Relaxed structures from a DFT study of the gas-phase reaction NH3 + cyclo[NHSiH2NHSiH2] → NH2SiH2NHSiH2NH2; second reactant: a molecular model of a silazane ring of two Si, surface modeled: silicon nitride

They can include metastable forms and fragments. Learned potentials proposed many of the starting structures.

A free molecule (9 H, 3 N and 2 Si atoms, singlet), relaxed in ωB97X-D3(BJ):
14
pbc="F F F"
N -0.279 1.232 -1.448
H -1.246 1.148 -1.722
H 0.102 2.13 -1.7
Si 0.742 -0.151 -1.385
H 0.894 -0.925 -2.652
H 2.081 0.397 -1.031
N 0.062 -1.225 -0.231
H 0.146 -2.217 -0.392
Si -0.724 -0.701 1.221
H -2.066 -0.134 0.937
H -0.851 -1.919 2.065
N 0.109 0.523 2.089
H -0.005 1.482 1.796
H 1.035 0.361 2.453
